Relaxed structures: amorphous Zn69W20Ge6Ga5 oxide

A learned potential made each cell by melting and quenching, and DFT then relaxed it at 0 K.

A cell of the glass, with its volume free (Ga2Ge2O58W8Zn27), relaxed in r2SCAN+rVV10:
97
Lattice="10.8052 0 0 0 10.8052 0 0 0 10.8052" pbc="T T T"
Zn 8.418 1.197 0.211
O 4.774 2.176 0.487
Zn 2.975 2.592 0.633
W 5.624 6.002 0.606
O 5.008 7.679 0.573
O 1.898 7.261 0.662
Zn 2.549 5.46 0.932
O 9.928 2.132 1.077
Zn 8.121 7.683 1.228
O 0.49 9.917 1.223
Zn 5.893 9.903 1.367
O 7.032 0.767 1.526
O 4.576 4.83 1.526
W 0.628 8.174 1.576
O 7.065 6.092 1.735
Ge 5.916 2.107 1.77
Zn 0.688 1.003 1.909
O 9.796 7.469 2.136
Zn 8.865 3.259 2.232
O 6.998 3.44 2.269
O 2.093 2.424 2.439
O 7.183 8.817 2.532
O 2.295 5.251 2.836
O 4.815 9.818 2.977
Zn 3.674 3.63 3.115
O 4.869 1.973 3.233
O 1.356 8.08 3.188
Zn 1.029 3.89 3.385
Zn 6.365 5.106 3.358
O 9.954 4.196 3.495
O 5.235 7.145 3.536
O 1.033 0.366 3.797
Zn 3.549 6.334 3.765
Zn 8.939 8.152 3.784
O 9.602 9.957 4.02
W 5.865 8.795 4.051
Zn 2.454 1.505 4.387
O 4.713 4.633 4.421
O 7.657 5.127 4.826
O 6.482 10.66 4.792
Ga 5.35 1.298 4.882
O 9.999 6.772 4.905
O 1.959 3.304 5.013
Ge 9.397 5.098 4.953
O 7.428 8.144 4.989
Zn 1.03 7.315 5.057
W 0.066 10.421 5.224
O 2.708 6.567 5.561
O 4.778 8.738 5.615
O 3.739 0.885 5.751
O 1.115 9.123 5.818
Zn 3.204 4.616 5.915
Zn 7.817 0.14 6.03
Zn 6.196 4.467 5.973
O 5.974 2.507 6.082
O 0.251 1.142 6.22
O 10.069 4.334 6.373
Zn 8.445 8.206 6.604
O 9.392 9.979 6.581
Zn 0.736 3.025 6.701
Ga 4.053 7.331 6.659
O 4.831 5.666 6.939
O 8.247 1.609 7.193
Zn 4.397 10.14 7.168
Zn 3.608 2.16 7.298
O 2.432 3.687 7.511
O 7.21 4.033 7.707
O 6.887 8.797 7.701
O 9.369 7.088 7.805
O 5.961 0.432 7.915
Zn 9.091 3.768 8.009
Zn 9.876 0.673 8.051
W 6.637 2.183 8.103
O 3.786 8.457 8.051
O 3.038 0.55 8.317
O 4.947 2.943 8.493
O 10.497 2.499 8.562
Zn 5.284 4.896 8.63
O 1.252 6.333 8.592
O 0.447 10.187 8.838
Zn 2.456 4.772 9.041
W 10.385 6.548 9.152
W 7.11 9.518 9.318
O 8.521 10.653 9.547
W 1.943 10.74 9.594
O 7.384 2.262 9.727
O 9.798 4.935 9.692
Zn 3.567 7.791 9.855
O 6.512 5.469 9.973
O 3.859 5.817 9.951
Zn 0.126 3.049 10.343
O 7.669 8.109 10.253
O 5.674 9.996 10.256
O 10.372 7.705 10.511
O 2.812 9.49 10.466
O 1.577 1.293 10.742
O 1.786 3.993 10.716

A cell of the glass, with its volume free (Ga2Ge3O61W8Zn28), relaxed in r2SCAN+rVV10:
102
Lattice="10.8732 0 0 0 10.8732 0 0 0 10.8732" pbc="T T T"
O 0.045 4.639 0.181
O 6.008 4.724 0.205
O 8.556 8.791 0.277
O 2.475 9.085 0.322
O 2.392 3.16 0.415
Zn 1.394 7.478 0.371
Zn 1.091 10.818 0.365
Zn 8.824 10.76 0.394
Zn 4.383 3.682 0.482
O 5.201 9.938 0.571
O 5.332 1.947 0.787
O 2.835 0.685 1.142
O 8.738 5.881 1.053
Zn 5.929 6.361 1.153
O 2.317 5.974 1.252
O 10.459 10.605 1.481
O 10.731 7.42 1.552
Ge 8.718 7.591 1.551
Ga 3.503 9.892 1.738
Zn 10.476 5.388 2.003
O 6.961 7.653 2.015
O 7.668 0.256 2.223
Zn 6.56 9.501 2.271
Zn 6.472 1.78 2.414
Zn 0.32 9.052 2.524
Zn 3.351 1.863 2.622
O 3.727 3.825 2.559
O 4.535 6.496 2.646
O 7.499 3.382 2.798
W 3.029 5.495 2.784
O 2.236 9.225 3.019
Zn 9.416 0.505 3.069
O 9.05 8.416 3.188
O 4.805 9.635 3.187
O 1.025 4.762 3.262
O 5.023 1.618 3.725
O 9.794 2.344 3.834
O 9.271 5.185 3.921
Zn 3.754 8.108 3.897
O 2.013 1.561 4.014
Zn 0.813 3.011 4.049
W 8.506 3.609 4.246
O 10.576 10.355 4.222
O 2.557 6.513 4.262
Zn 1.615 10.533 4.352
Zn 0.694 6.083 4.771
O 0.322 7.98 4.794
Zn 4.821 10.855 4.766
Zn 5.183 3.01 5.049
W 9.575 8.75 4.962
O 7.915 10.025 4.993
O 4.627 4.882 5.148
O 7.109 3.175 5.409
O 4.65 7.772 5.676
O 3.1 10.452 5.681
O 8.82 7.435 5.868
Zn 2.33 1.53 6.043
O 1.401 3.454 6.023
O 9.36 3.662 6.23
O 6.815 5.931 6.224
O 5.932 0.164 6.441
W 5.062 6.13 6.35
O 3.979 2.42 6.521
O 0.186 5.819 6.597
O 9.712 9.763 6.693
Zn 3.254 8.997 6.828
W 7.69 10.499 6.768
O 0.665 0.89 6.923
Ge 0.033 4.091 6.91
O 8.344 1.156 7.35
O 3.316 5.772 7.276
Zn 8.45 6.24 7.344
Zn 7.863 3.091 7.43
Zn 3.016 3.839 7.44
O 1.229 8.816 7.422
Zn 5.181 1.514 7.724
Zn 0.523 7.065 8.021
O 7.404 9.215 7.987
W 0.406 10.359 7.989
O 5.49 6.054 8.312
O 6.143 3.029 8.357
O 3.893 8.207 8.376
O 10.839 3.991 8.642
O 8.104 4.811 8.707
O 2.148 2.693 8.793
O 9.627 7.023 8.808
W 3.658 6.417 9.24
O 9.975 10.258 9.229
O 4.605 0.481 9.312
Ga 6.341 4.6 9.283
Zn 8.728 8.654 9.275
O 1.696 10.793 9.251
O 1.821 6.701 9.458
O 3.754 4.656 9.624
Zn 3.979 9.314 9.919
Zn 2.991 1.339 10.003
O 7.443 0.559 10.132
Zn 9.344 5.49 10.079
W 0.943 3.268 10.195
O 0.085 1.801 10.607
Ge 5.828 0.576 10.661
O 4.496 7.089 10.662

A cell of the glass, with its volume free (Ga2Ge2O59W8Zn28), relaxed in r2SCAN+rVV10:
99
Lattice="10.8852 0 0 0 10.8852 0 0 0 10.8852" pbc="T T T"
O 3.219 1.134 0.208
O 0.63 3.145 0.414
O 3.365 4.487 0.38
Ga 1.957 7.405 0.426
O 8.713 3.631 0.549
O 8.827 6.283 0.683
W 0.145 1.522 0.957
Zn 7.356 2.238 0.95
O 0.852 10.653 0.996
Zn 3.293 10.332 1.199
O 8.786 9.298 1.326
O 5.7 5.213 1.521
O 5.348 10.354 1.503
O 9.362 1.386 1.597
W 6.915 9.369 1.742
O 0.614 7.659 1.759
Zn 7.37 6.048 1.925
O 3.067 7.035 1.969
Zn 10.604 9.376 1.998
Zn 3.839 5.316 2.163
Zn 10.193 6.313 2.194
O 6.462 7.841 2.514
O 0.929 1.689 2.677
O 6.792 2.297 2.774
Zn 5.52 0.929 2.909
O 2.492 9.565 2.862
O 10.101 4.675 3.103
O 7.349 10.49 3.148
Zn 6.088 3.976 3.268
Zn 8.887 0.702 3.452
O 3.806 1.068 3.602
Zn 0.087 3.157 3.566
W 2.435 7.873 3.607
O 10.357 10.296 3.724
Zn 1.325 0.111 3.802
O 4.154 4.287 3.774
O 9.108 7.237 3.761
O 7.15 5.448 3.873
O 2.079 5.865 4.087
Zn 7.153 7.345 4.394
Zn 9.031 5.379 4.51
O 3.861 7.907 4.631
O 9.348 2.149 4.733
O 1.071 8.213 4.711
Zn 10.015 8.642 4.683
O 1.337 3.44 5.024
W 2.775 4.476 5.04
Ge 3.598 1.106 5.317
O 6.553 8.668 5.525
O 1.996 0.393 5.597
O 3.753 2.787 5.91
O 9.111 4.465 6.221
O 4.612 10.816 6.175
Zn 4.737 8.598 6.319
W 8.84 2.719 6.383
O 9.171 8.439 6.424
O 7.119 2.236 6.473
O 3.032 5.299 6.616
Zn 2.196 9.937 7
Zn 6.051 0.674 7.12
Ga 7.441 8.817 7.153
O 0.405 6.872 7.411
O 9.964 1.761 7.451
O 3.123 8.329 7.519
O 0.279 9.748 7.49
Zn 3.568 3.355 7.804
W 10.321 8.237 7.942
O 7.578 10.587 7.886
Zn 2.289 6.592 7.952
O 5.866 8.217 7.989
Zn 0.838 1.798 8.433
O 4.793 1.805 8.439
O 2.235 0.326 8.601
O 1.844 3.344 8.554
O 8.225 3.404 8.676
O 8.547 7.927 8.721
O 4.727 4.542 8.772
Zn 8.948 0.883 9.021
Zn 6.466 2.575 9.124
Zn 4.06 8.408 9.301
O 4.749 10.235 9.392
Ge 3.745 0.768 9.492
O 10.262 5.168 9.518
Zn 6.565 7.33 9.492
Zn 6.609 10.355 9.67
O 7.04 5.543 9.834
O 10.746 8.545 9.784
O 10.668 0.946 9.945
O 1.922 6.303 9.863
Zn 1.395 4.457 10.044
W 8.661 4.659 10.02
Zn 1.133 10.085 9.96
O 7.449 1.111 10.221
O 4.769 6.779 10.32
W 4.958 4.911 10.522
Zn 9.064 8.023 10.719
O 2.674 8.984 10.69
O 5.908 3.296 10.801
O 6.843 8.809 10.801

A cell of the glass, with its volume free (Ga2Ge3O61W8Zn28), relaxed in r2SCAN+rVV10:
102
Lattice="10.7635 0 0 0 10.7635 0 0 0 10.7635" pbc="T T T"
O 1.254 9.622 0.039
O 7.391 10.122 0.333
W 5.615 0.052 0.359
O 6.281 4.534 0.436
W 2.001 6.473 0.507
Zn 7.989 8.177 0.549
Zn 0.17 0.299 0.604
O 4.716 9.196 0.62
O 3.836 0.792 0.747
O 10.199 3.484 0.682
Zn 4.369 4.25 0.831
O 8.462 5.838 0.793
O 2.374 4.684 0.926
Zn 2.851 9.709 0.992
Ga 1.212 3.229 1.055
Zn 4.869 7.344 1.228
O 0.453 6.448 1.426
O 7.871 2.285 1.846
O 2.756 7.729 1.757
Zn 8.216 0.23 1.933
O 6.697 7.56 1.941
O 6.069 0.465 2.119
Zn 6.929 5.498 2.197
O 10.076 0.745 2.285
Zn 9.701 2.677 2.438
Zn 3.309 1.642 2.525
O 4.808 5.677 2.481
O 4.649 3.089 2.55
O 8.717 9.174 2.614
O 1.647 2.594 2.728
Ga 6.392 2.378 2.929
Zn 10.067 6.051 2.869
Ge 7.594 8.093 3.414
Zn 1.937 7.706 3.517
O 3.918 0.121 3.61
O 6.7 4.162 3.622
O 9.985 4.175 3.631
O 1.341 9.691 3.557
O 8.336 6.51 3.745
Zn 10.249 10.227 3.736
Zn 1.124 3.916 4.098
W 4.571 4.619 4.069
O 2.832 4.925 4.115
O 0.613 6.624 4.237
Zn 5.743 10.626 4.399
O 6.802 1.444 4.5
O 6.388 8.772 4.5
Zn 8.371 4.618 4.583
Ge 2.69 10.135 4.598
O 3.171 8.461 4.974
O 9.286 9.033 5.093
O 4.596 3.151 5.196
O 10.372 0.87 5.288
O 5.282 5.869 5.263
Zn 4.928 7.802 5.413
O 2.325 0.638 5.791
O 1.294 3.117 5.845
Zn 6.583 2.615 5.974
Zn 0.448 6.768 6.027
O 7.733 4.177 6.318
O 4.835 10.465 6.343
W 0.633 1.376 6.615
Zn 3.88 1.751 6.585
O 7.83 7.173 6.668
W 8.901 8.578 6.749
Zn 6.524 5.704 6.844
O 0.157 5.123 6.941
O 5.243 7.876 7.369
O 10.517 7.961 7.388
O 2.988 5.3 7.47
O 5.534 2.283 7.556
Zn 9.16 4.148 7.606
W 1.642 4.16 7.575
O 8.209 9.992 7.565
O 10.306 2.517 7.673
O 2.339 2.358 7.797
O 0.595 10.757 7.764
W 4.571 9.584 7.936
O 3.094 8.434 8.332
O 3.389 0.094 8.636
O 5.81 5.098 8.55
Zn 4.177 6.542 8.608
O 8.931 5.607 8.89
Zn 1.664 9.613 8.947
Ge 5.73 3.231 9.026
O 1.079 4.161 9.247
O 5.794 10.003 9.175
O 7.57 3.516 9.255
Zn 10.212 7.043 9.286
Zn 8.647 10.225 9.446
Zn 3.081 1.719 9.711
Zn 10.584 2.527 9.668
O 1.302 6.858 9.68
O 4.158 3.35 9.837
O 6.694 7.098 9.945
O 9.28 8.498 9.977
W 7.456 5.504 10.076
O 9.411 1.027 10.162
O 6.078 1.635 10.249
O 3.817 6.47 10.54
O 1.413 1.788 10.658
Zn 8.065 2.334 10.716

A cell of the glass, with its volume free (Ga2Ge2O58W8Zn27), relaxed in r2SCAN+rVV10:
97
Lattice="10.9873 0 0 0 10.9873 0 0 0 10.9873" pbc="T T T"
O 4.087 5.631 0.207
Zn 9.382 8.574 0.373
W 5.178 6.96 0.581
O 4.346 8.545 0.614
O 6.204 2.865 0.734
O 10.204 10.283 0.696
Zn 1.592 7.526 0.774
Zn 4.445 3.668 0.856
O 1.15 1.307 0.983
Zn 8.989 0.778 1.139
Zn 6.085 0.888 1.211
Zn 3.381 10.373 1.254
O 8.839 5.141 1.471
Ga 7.526 3.647 1.717
O 8.139 8.231 1.779
O 1.915 9.271 1.788
O 8.914 2.485 1.91
Zn 10.27 3.834 1.876
O 4.372 0.743 2.088
O 5.81 6.601 2.188
Zn 0.424 10.456 2.208
O 7.602 10.781 2.169
O 1.85 6.65 2.465
O 3.855 3.918 2.671
O 0.858 3.548 2.81
Zn 7.96 6.316 2.772
Zn 2.25 4.9 3.206
O 7.006 4.561 3.269
W 7.549 9.276 3.26
Ga 1.581 8.212 3.424
O 5.79 9.213 3.425
O 10.674 0.772 3.487
O 2.333 1.287 3.542
Zn 5.095 5.063 3.511
O 5.992 1.992 3.708
O 10.933 8.969 3.665
Ge 0.809 2.083 3.812
W 4.243 1.534 3.935
O 7.96 7.601 4.202
Zn 4.514 8.112 4.3
Zn 7.009 3.316 4.71
O 2.786 8.719 4.695
O 8.285 10.18 4.699
O 4.941 6.399 4.794
Zn 10.342 10.302 4.836
O 4.383 0.141 5.028
O 3.797 2.841 5.113
O 1.941 5.487 5.116
O 0.279 2.81 5.339
O 8.424 2.322 5.483
O 9.227 4.991 5.461
Zn 2.687 10.26 5.794
Zn 8.354 6.652 5.878
Ge 9.723 3.444 5.99
Zn 8.111 0.582 6.07
O 6.017 4.029 6.327
O 1.817 0.811 6.356
Zn 5.404 6.271 6.594
Zn 2.914 2.277 6.742
O 10.054 10.856 6.699
O 9.432 8.1 6.802
W 2.076 5.535 6.881
Zn 0.297 1.403 7.246
O 7.047 6.746 7.284
O 3.624 6.259 7.384
O 2.069 3.876 7.529
O 10.124 2.92 7.617
O 0.722 6.461 7.625
O 2.678 9.444 7.635
O 7.739 10.533 7.698
W 5.796 3.279 7.946
W 9.302 9.465 7.872
O 4.408 2.183 8.006
O 7.283 2.334 8.313
O 10.932 9.534 8.783
Zn 7.31 5.924 8.938
O 5.045 8.716 8.877
O 5.672 4.616 9.087
Zn 0.495 7.614 9.085
O 0.985 1.475 9.206
W 3.35 9.146 9.222
Zn 9.133 3.047 9.271
Zn 7.464 0.696 9.367
O 8.737 4.859 9.493
O 8.547 8.817 9.474
O 2.305 7.793 9.919
Zn 6.636 9.08 9.917
Zn 10.783 0.083 10.034
O 9.2 1.288 10.082
O 3.132 10.598 10.231
O 6.608 7.065 10.452
O 6.397 10.819 10.608
W 1.387 2.468 10.676
O 3.064 3.001 10.665
Zn 9.81 5.611 10.801
O 0.209 3.84 10.913
O 10.772 7.249 10.873

A cell of the glass, with its volume free (Ga2Ge2O58W8Zn27), relaxed in r2SCAN+rVV10:
97
Lattice="11.0492 0 0 0 11.0492 0 0 0 11.0492" pbc="T T T"
O 7.017 2.256 0.041
O 7.422 10.698 0.021
O 5.307 4.795 0.128
O 4.219 9.858 0.191
W 0.644 5.684 0.41
Ga 8.434 1.114 0.508
O 10.568 3.927 0.701
W 0.596 10.2 0.747
O 4.075 2.672 0.842
O 1.245 0.79 0.976
Zn 8.795 6.587 1.033
O 2.067 4.921 1.091
O 9.932 10.258 1.077
O 7.74 5.019 1.386
Zn 0.051 2.226 1.467
O 10.645 6.347 1.712
O 8.11 8.284 1.678
Zn 4.6 9.751 1.937
O 9.181 1.89 2.047
O 1.329 9.201 2.024
Zn 3.003 3.587 2.139
Zn 9.185 3.985 2.146
Zn 5.964 4.424 2.105
O 1.286 2.866 2.871
O 7.278 10.777 3.044
O 4.295 4.859 3.094
W 8.18 9.225 3.214
Zn 7.784 1.569 3.377
O 6.555 3.148 3.568
O 4.605 9.445 3.672
O 9.815 9.491 3.813
Zn 0.663 9.296 3.928
O 3.637 1.495 3.996
Ga 1.817 1.566 4.038
O 9.607 4.341 3.964
Zn 0.379 4.203 4.202
O 1.959 5.237 4.226
O 7.326 8.185 4.345
O 1.503 10.888 4.548
Zn 5.079 2.518 4.732
Zn 3.459 10.639 4.691
W 3.664 5.368 4.798
Zn 8.049 3.792 4.858
O 0.624 7.706 5.041
O 5.498 6.045 5.155
Zn 5.82 9.339 5.195
O 8.337 1.827 5.269
O 0.842 2.435 5.478
O 3.845 3.903 5.744
O 3.139 6.846 5.941
O 7.379 10.292 6.085
O 4.227 10.08 6.341
Ge 7.313 0.948 6.38
O 5.664 1.579 6.351
O 7.266 4.505 6.452
W 1.127 7.085 6.619
O 1.183 5.281 6.817
W 6.441 6.194 6.785
O 5.918 8.047 6.756
W 0.86 1.546 7.081
Zn 3.974 8.334 7.122
O 10.702 0.271 7.294
O 2.481 0.986 7.432
O 7.99 6.881 7.494
Zn 4.46 0.506 7.585
O 1.99 8.334 7.649
O 10.71 7.262 7.72
Zn 7.41 9.092 7.663
Zn 7.463 3.343 8.004
O 7.79 1.398 8.058
O 5.379 5.808 8.12
O 0.439 2.78 8.312
Zn 1.552 4.459 8.483
O 5.826 10.213 8.736
Zn 9.364 0.369 8.793
Zn 9.311 6.097 8.795
O 8.847 9.588 8.827
O 5.896 3.571 9.083
O 8.615 4.339 9.229
O 4.092 7.979 9.207
Zn 10.422 8.553 9.157
O 4.502 1.418 9.428
O 3.075 3.895 9.429
Zn 2.275 8.362 9.625
O 0.189 5.132 9.678
Zn 6.436 0.811 9.795
Zn 10.132 3.295 9.886
Zn 5.329 6.321 10.042
Ge 5.212 9.145 9.992
O 0.815 9.648 10.035
W 4.486 3.109 10.168
O 9.835 1.419 10.32
O 9.358 7.324 10.35
O 6.397 7.922 10.44
Zn 7.301 4.131 10.7
Zn 8.14 8.951 10.689
O 1.438 7.157 10.792
